Relaxed point defects in TeLa2O2 (I4/mmm)

Each is one defect in a periodic cell, named by the atoms that it adds and removes. Nearby atoms may have rearranged, and its site needn't be the most stable one. Unless it was free, the lattice is the bulk crystal's, which may come from another functional.

La in place of one Te atom (La25O24Te11, charge +3, atomic moments summing to 0.9 μB), relaxed in r2SCAN:
60
Lattice="8.2631 -8.2631 0 10.3289 2.0658 -6.578 10.3289 2.0658 6.578" pbc="T T T"
La 16.508 -4.085 -4.276
La 20.684 -4.069 -4.273
La 8.219 -0.062 -4.272
La 12.397 -0.056 -4.281
O 16.508 -6.209 -3.169
O 14.44 -4.115 -3.193
O 22.779 -4.106 -3.197
O 8.222 -2.137 -3.187
O 12.399 -2.095 -3.176
O 16.506 -2.037 -3.178
O 20.677 -1.995 -3.19
O 6.12 -0.025 -3.193
O 14.463 -0.017 -3.197
O 12.391 2.072 -3.182
O 18.596 -4.094 -3.125
O 10.307 -0.04 -3.127
La 14.423 -6.191 -2.05
La 6.117 -2.131 -2.11
La 22.784 -1.995 -2.111
La 14.479 2.06 -2.057
La 10.317 -2.118 -2.029
La 14.453 -2.066 -1.962
La 18.587 -2.015 -2.028
La 10.321 2.065 -2
Te 8.258 -4.779 -0.002
Te 12.361 -4.179 0
Te 16.547 -4.154 0.001
Te 25.534 -4.131 0.005
La 28.889 -4.129 0.003
Te 20.851 -3.966 -0.006
Te 8.05 -0.165 0.007
Te 3.359 -0.001 -0.002
Te 12.355 0.026 -0.001
Te 16.54 0.049 0.003
Te 24.779 0.001 0.003
Te 20.637 0.649 0.005
La 18.582 -6.195 2
La 10.315 -2.116 2.029
La 14.447 -2.064 1.964
La 18.585 -2.013 2.029
La 14.426 -6.192 2.054
La 6.118 -2.137 2.11
La 22.784 -1.999 2.111
La 14.479 2.06 2.052
O 18.595 -4.09 3.127
O 10.307 -0.037 3.125
O 16.511 -6.202 3.182
O 14.437 -4.115 3.193
O 22.782 -4.106 3.193
O 8.225 -2.138 3.189
O 12.395 -2.093 3.18
O 16.503 -2.033 3.174
O 20.68 -1.994 3.188
O 6.123 -0.026 3.194
O 14.461 -0.015 3.195
O 12.394 2.079 3.17
La 16.503 -4.073 4.276
La 20.684 -4.069 4.274
La 8.219 -0.065 4.269
La 12.393 -0.044 4.28

La in place of one Te atom (La25O24Te11, charge +5), relaxed in r2SCAN:
60
Lattice="8.2631 -8.2631 0 10.3289 2.0658 -6.578 10.3289 2.0658 6.578" pbc="T T T"
Te 14.448 -2.064 -6.556
La 18.588 -6.192 -5.704
La 16.382 -3.999 -4.303
La 12.514 -0.138 -4.3
O 16.577 -6.212 -3.364
O 18.589 -4.186 -3.358
O 10.307 0.049 -3.353
O 12.32 2.077 -3.366
O 14.408 -4.112 -3.159
O 22.814 -4.091 -3.17
O 8.207 -2.168 -3.171
O 12.401 -2.109 -3.159
O 16.5 -2.023 -3.165
O 20.691 -1.964 -3.172
O 6.083 -0.042 -3.169
O 14.494 -0.019 -3.162
La 14.435 -6.199 -2.078
La 10.314 -2.083 -2.073
La 18.582 -2.049 -2.081
La 14.467 2.066 -2.084
La 18.583 -6.197 -2.036
La 14.452 -2.065 -1.901
Te 12.337 0.05 -0.051
Te 8.264 -4.993 0.001
Te 12.344 -4.17 -0.018
Te 16.561 -4.18 -0.048
Te 25.643 -4.139 0.019
Te 20.834 -3.95 -0.042
Te 8.065 -0.18 -0.033
Te 3.26 0.008 0
Te 16.56 0.039 -0.008
Te 20.638 0.868 0.01
La 14.445 -6.179 2.039
La 18.582 -6.196 1.962
La 10.337 -2.069 2.041
La 14.447 -2.067 1.97
La 18.561 -2.066 2.041
La 14.453 2.047 2.034
La 6.143 -2.108 2.125
La 22.757 -2.024 2.125
La 10.477 -6.036 2.288
La 18.422 1.904 2.283
O 16.518 -6.206 3.162
O 14.439 -4.112 3.191
O 18.594 -4.135 3.16
O 22.79 -4.116 3.189
O 8.236 -2.135 3.198
O 12.4 -2.075 3.196
O 16.497 -2.057 3.191
O 20.666 -1.991 3.195
O 6.116 -0.013 3.191
O 10.312 0.003 3.158
O 14.461 -0.018 3.187
O 12.384 2.081 3.165
La 16.499 -4.113 4.292
La 20.694 -4.086 4.285
La 8.211 -0.037 4.283
La 12.405 -0.014 4.292
La 12.488 -4.029 4.486
La 16.413 -0.1 4.486

La in place of one Te atom (La25O24Te11, charge -1, atomic moments summing to 1 μB), loosely relaxed in r2SCAN:
60
Lattice="8.2631 -8.2631 0 10.3289 2.0658 -6.578 10.3289 2.0658 6.578" pbc="T T T"
La 16.525 -4.135 -4.382
La 20.658 -4.129 -4.373
La 8.257 -0.003 -4.373
La 12.39 -0.001 -4.379
O 16.475 -6.203 -3.153
O 14.436 -4.118 -3.226
O 22.769 -4.12 -3.234
O 8.238 -2.113 -3.232
O 12.406 -2.086 -3.226
O 16.52 -2.039 -3.235
O 20.671 -2.016 -3.236
O 6.145 -0.015 -3.228
O 14.486 -0.007 -3.232
O 12.439 2.069 -3.156
O 18.598 -4.085 -3.149
O 10.314 -0.047 -3.14
La 14.422 -6.2 -2.063
La 6.156 -2.102 -2.113
La 10.324 -2.104 -2.064
La 18.596 -2.025 -2.062
La 22.761 -2.026 -2.112
La 10.328 2.066 -2.064
La 14.495 2.074 -2.063
La 14.462 -2.062 -2.04
Te 8.271 -4.495 0.002
Te 12.383 -4.143 0
Te 16.536 -4.142 -0.009
Te 25.163 -4.138 -0.013
Te 20.797 -4.007 -0.018
Te 8.119 -0.12 0.008
Te 3.756 0.007 0.003
Te 12.383 0.015 -0.006
Te 16.538 0.016 -0.011
Te 20.647 0.368 -0.012
La 18.59 -6.193 2.046
La 14.457 -2.065 2.032
La 14.423 -6.201 2.053
La 6.157 -2.103 2.101
La 10.324 -2.101 2.054
La 18.595 -2.025 2.055
La 22.764 -2.025 2.104
La 14.496 2.073 2.053
O 16.481 -6.197 3.144
O 18.604 -4.083 3.129
O 10.319 -0.04 3.139
O 12.441 2.077 3.141
O 14.433 -4.12 3.222
O 22.773 -4.112 3.218
O 8.247 -2.109 3.227
O 12.399 -2.088 3.226
O 16.513 -2.043 3.218
O 20.681 -2.014 3.221
O 6.15 -0.008 3.223
O 14.483 -0.009 3.218
La 16.53 -4.13 4.371
La 20.662 -4.123 4.363
La 8.261 0.003 4.365
La 12.392 0.009 4.372
La 18.59 -6.194 6.564
Te 14.459 -2.061 6.572

La in place of one Te atom (La25O24Te11, charge -3), loosely relaxed in r2SCAN:
60
Lattice="8.2631 -8.2631 0 10.3289 2.0658 -6.578 10.3289 2.0658 6.578" pbc="T T T"
La 16.603 -4.211 -4.417
La 12.342 0.047 -4.385
La 20.619 -4.159 -4.323
La 8.287 0.041 -4.339
O 14.484 -0.012 -3.254
O 14.438 -4.129 -3.228
O 22.775 -4.132 -3.233
O 8.243 -2.101 -3.227
O 12.407 -2.082 -3.25
O 16.526 -2.047 -3.237
O 20.684 -2.024 -3.214
O 6.155 -0.023 -3.209
O 16.451 -6.244 -3.056
O 10.333 -0.083 -3.067
O 12.485 2.059 -3.079
O 18.638 -4.068 -3.047
La 6.163 -2.123 -2.114
La 14.47 -2.072 -2.074
La 22.79 -2.041 -2.118
La 14.405 -6.199 -2.046
La 10.331 -2.135 -2.044
La 18.599 -2.015 -2.048
La 10.34 2.056 -2.048
La 14.537 2.056 -2.044
La 7.813 -7.79 -0.009
Te 8.297 -4.426 -0.014
Te 12.396 -4.157 -0.011
Te 25.087 -4.151 -0.004
Te 16.532 -4.141 -0.002
Te 20.825 -4.01 -0.01
Te 8.115 -0.133 -0.003
Te 12.406 -0.017 -0.005
Te 16.551 0.001 0.004
Te 3.751 0.054 0.003
Te 20.607 0.34 -0.011
La 14.411 -6.205 2.029
La 10.339 -2.143 2.04
La 18.592 -2.01 2.045
La 10.338 2.057 2.031
La 14.529 2.062 2.031
La 6.174 -2.129 2.108
La 14.468 -2.079 2.06
La 22.785 -2.032 2.105
O 16.458 -6.235 3.048
O 18.644 -4.068 3.037
O 10.337 -0.084 3.059
O 12.481 2.059 3.068
O 14.442 -4.132 3.223
O 22.77 -4.12 3.211
O 8.256 -2.108 3.226
O 12.407 -2.087 3.248
O 16.52 -2.049 3.227
O 20.685 -2.018 3.197
O 6.163 -0.018 3.204
O 14.481 -0.014 3.236
La 20.625 -4.152 4.316
La 8.297 0.044 4.321
La 16.603 -4.211 4.409
La 12.346 0.052 4.375
Te 14.46 -2.061 6.57

La in place of one Te atom (La25O24Te11, charge +2, atomic moments summing to 1.4 μB), relaxed in r2SCAN:
60
Lattice="8.2631 -8.2631 0 10.3289 2.0658 -6.578 10.3289 2.0658 6.578" pbc="T T T"
La 16.5 -4.117 -4.306
La 20.675 -4.104 -4.293
La 8.224 -0.03 -4.3
La 12.396 -0.014 -4.309
O 14.432 -4.118 -3.2
O 22.771 -4.113 -3.204
O 8.226 -2.125 -3.203
O 12.395 -2.082 -3.206
O 16.506 -2.047 -3.205
O 20.671 -2.009 -3.208
O 6.128 -0.022 -3.199
O 14.468 -0.011 -3.203
O 16.494 -6.208 -3.144
O 18.589 -4.108 -3.136
O 10.307 -0.023 -3.135
O 12.406 2.074 -3.143
La 6.127 -2.123 -2.112
La 22.775 -2.007 -2.114
La 14.413 -6.195 -2.048
La 18.583 -6.197 -2
La 10.321 -2.105 -2.049
La 14.449 -2.064 -1.991
La 18.581 -2.025 -2.048
La 14.488 2.066 -2.048
Te 8.257 -4.726 -0.001
Te 12.362 -4.15 -0.001
Te 16.545 -4.16 0.001
Te 25.375 -4.14 -0.001
La 28.908 -4.123 0.001
Te 20.831 -3.956 -0.003
Te 8.071 -0.174 0.007
Te 3.524 0.009 0.001
Te 12.356 0.029 0.001
Te 16.539 0.018 0.001
Te 24.777 0.001 -0.002
Te 20.643 0.597 0.003
La 14.413 -6.198 2.048
La 18.584 -6.196 2
La 10.319 -2.106 2.046
La 14.449 -2.066 1.991
La 18.58 -2.026 2.05
La 14.489 2.065 2.05
La 6.125 -2.126 2.112
La 22.774 -2.008 2.112
O 16.496 -6.205 3.142
O 18.593 -4.107 3.137
O 10.312 -0.023 3.134
O 12.408 2.078 3.145
O 14.432 -4.12 3.201
O 22.774 -4.109 3.201
O 8.23 -2.123 3.207
O 12.393 -2.084 3.206
O 16.504 -2.049 3.205
O 20.675 -2.007 3.204
O 6.131 -0.02 3.204
O 14.468 -0.013 3.201
La 16.503 -4.116 4.308
La 20.677 -4.101 4.302
La 8.228 -0.027 4.292
La 12.398 -0.013 4.308

La in place of one Te atom (La25O24Te11, charge +4, atomic moments summing to 0.4 μB), loosely relaxed in r2SCAN:
60
Lattice="8.2631 -8.2631 0 10.3289 2.0658 -6.578 10.3289 2.0658 6.578" pbc="T T T"
Te 14.449 -2.063 -6.548
La 18.586 -6.19 -5.814
La 16.383 -4.003 -4.308
La 12.512 -0.133 -4.307
O 16.549 -6.212 -3.364
O 18.593 -4.159 -3.358
O 10.307 0.023 -3.351
O 12.35 2.079 -3.366
O 14.406 -4.113 -3.16
O 22.811 -4.086 -3.171
O 8.203 -2.163 -3.174
O 12.4 -2.108 -3.162
O 16.503 -2.021 -3.166
O 20.695 -1.968 -3.176
O 6.087 -0.047 -3.17
O 14.496 -0.016 -3.166
La 14.427 -6.203 -2.079
La 18.584 -6.197 -2.09
La 10.308 -2.089 -2.073
La 18.59 -2.04 -2.076
La 22.817 -1.963 -2.08
La 14.476 2.07 -2.079
La 14.452 -2.063 -1.91
Te 16.566 -4.181 -0.052
Te 12.335 0.05 -0.053
Te 8.26 -4.89 0.014
Te 12.352 -4.164 -0.001
Te 25.541 -4.138 0.009
Te 20.831 -3.954 -0.04
Te 8.066 -0.179 -0.023
Te 3.362 0.006 0.011
Te 16.549 0.031 -0.004
Te 20.644 0.763 0.007
La 18.581 -6.198 1.946
La 14.441 -6.177 2.038
La 10.338 -2.072 2.039
La 14.448 -2.066 2.001
La 18.559 -2.058 2.044
La 14.458 2.044 2.037
La 6.157 -2.096 2.133
La 22.743 -2.035 2.137
La 10.475 -6.041 2.276
La 18.427 1.911 2.277
O 16.507 -6.206 3.131
O 18.592 -4.127 3.122
O 10.311 -0.007 3.127
O 12.391 2.077 3.13
O 14.447 -4.115 3.211
O 22.775 -4.124 3.205
O 8.244 -2.121 3.215
O 12.398 -2.067 3.216
O 16.498 -2.065 3.212
O 20.656 -2.005 3.213
O 6.131 -0.007 3.208
O 14.451 -0.017 3.209
La 16.529 -4.143 4.313
La 20.658 -4.122 4.304
La 8.244 -0.006 4.308
La 12.373 0.015 4.316
La 16.412 -0.1 4.497

One Te vacancy (La48O48Te23, charge +2), relaxed in r2SCAN:
119
Lattice="12.3946 8.2631 0 12.3946 -8.2631 0 0 8.2631 -13.156" pbc="T T T"
La 10.283 2.116 -10.989
La 14.506 2.115 -10.988
La 2.113 6.147 -10.989
La 22.678 6.148 -10.988
La 6.195 6.187 -11.045
La 10.311 6.2 -11.044
La 14.482 6.201 -11.045
La 18.597 6.188 -11.046
La 6.194 10.338 -11.044
La 10.309 10.326 -11.044
La 14.481 10.326 -11.042
La 18.596 10.339 -11.043
O 10.342 0 -9.883
O 14.448 0 -9.883
O 12.395 2.063 -9.881
O 8.254 6.202 -9.86
O 12.397 6.196 -9.886
O 16.539 6.202 -9.861
O 6.181 8.263 -9.87
O 10.319 8.263 -9.872
O 14.472 8.263 -9.871
O 18.61 8.263 -9.871
O 8.252 10.325 -9.86
O 12.394 10.332 -9.885
O 16.538 10.325 -9.858
O 12.395 14.465 -9.884
O 8.252 2.081 -9.828
O 16.537 2.08 -9.828
O 6.199 4.132 -9.849
O 18.592 4.132 -9.85
O 10.316 4.156 -9.83
O 14.474 4.157 -9.83
O 4.144 6.182 -9.828
O 20.647 6.182 -9.828
O 10.316 12.37 -9.83
O 14.474 12.37 -9.829
La 8.263 -0.001 -8.653
La 12.395 0 -8.659
La 16.527 -0.002 -8.653
La 12.395 4.147 -8.655
La 8.253 8.263 -8.667
La 12.396 8.263 -8.682
La 16.54 8.262 -8.666
La 12.395 12.382 -8.656
La 4.15 4.112 -8.632
La 20.64 4.111 -8.632
La 8.248 4.152 -8.633
La 16.544 4.152 -8.633
Te 10.335 -2.061 -6.581
Te 14.455 -2.062 -6.581
Te 6.199 2.056 -6.578
Te 10.335 2.063 -6.58
Te 14.455 2.063 -6.581
Te 18.593 2.061 -6.578
Te 6.198 6.207 -6.58
Te 10.33 6.201 -6.576
Te 14.456 6.203 -6.576
Te 18.591 6.203 -6.578
Te 10.334 10.325 -6.576
Te 14.461 10.327 -6.575
La 12.395 -4.117 -4.502
La 8.251 0.003 -4.491
La 12.395 0.001 -4.476
La 16.541 0.001 -4.492
La 8.248 4.112 -4.524
La 12.394 4.117 -4.502
La 16.544 4.112 -4.524
La 4.15 4.154 -4.526
La 20.64 4.153 -4.525
La 8.263 8.266 -4.504
La 12.394 8.265 -4.498
La 16.528 8.266 -4.502
O 12.394 -6.2 -3.273
O 10.316 -4.105 -3.327
O 14.474 -4.105 -3.328
O 8.254 -2.06 -3.298
O 12.397 -2.067 -3.272
O 16.539 -2.061 -3.298
O 6.182 0.002 -3.286
O 10.319 0.002 -3.286
O 14.472 0.001 -3.287
O 18.61 0.001 -3.286
O 4.143 2.083 -3.329
O 8.251 2.063 -3.296
O 12.394 2.068 -3.271
O 16.537 2.062 -3.298
O 20.646 2.082 -3.329
O 6.198 4.133 -3.309
O 10.316 4.107 -3.326
O 14.474 4.107 -3.327
O 18.592 4.132 -3.307
O 8.253 6.184 -3.329
O 12.395 6.2 -3.277
O 16.538 6.184 -3.329
O 10.341 8.265 -3.273
O 14.448 8.265 -3.274
La 2.112 2.117 -2.169
La 22.677 2.117 -2.168
La 10.283 6.148 -2.169
La 14.507 6.148 -2.17
La 6.195 -2.074 -2.114
La 10.312 -2.06 -2.113
La 14.482 -2.061 -2.114
La 18.596 -2.076 -2.112
La 6.194 2.077 -2.111
La 10.309 2.063 -2.112
La 14.48 2.062 -2.114
La 18.595 2.076 -2.112
Te 12.396 -4.415 0
Te 8.262 -4.119 -0.002
Te 16.529 -4.118 0.001
Te 3.82 0.002 -0.001
Te 8.17 0 0.001
Te 12.396 0 0
Te 16.619 0 0
Te 20.97 -0.001 -0.001
Te 8.261 4.119 0.001
Te 16.528 4.12 -0.002
Te 12.394 4.416 0
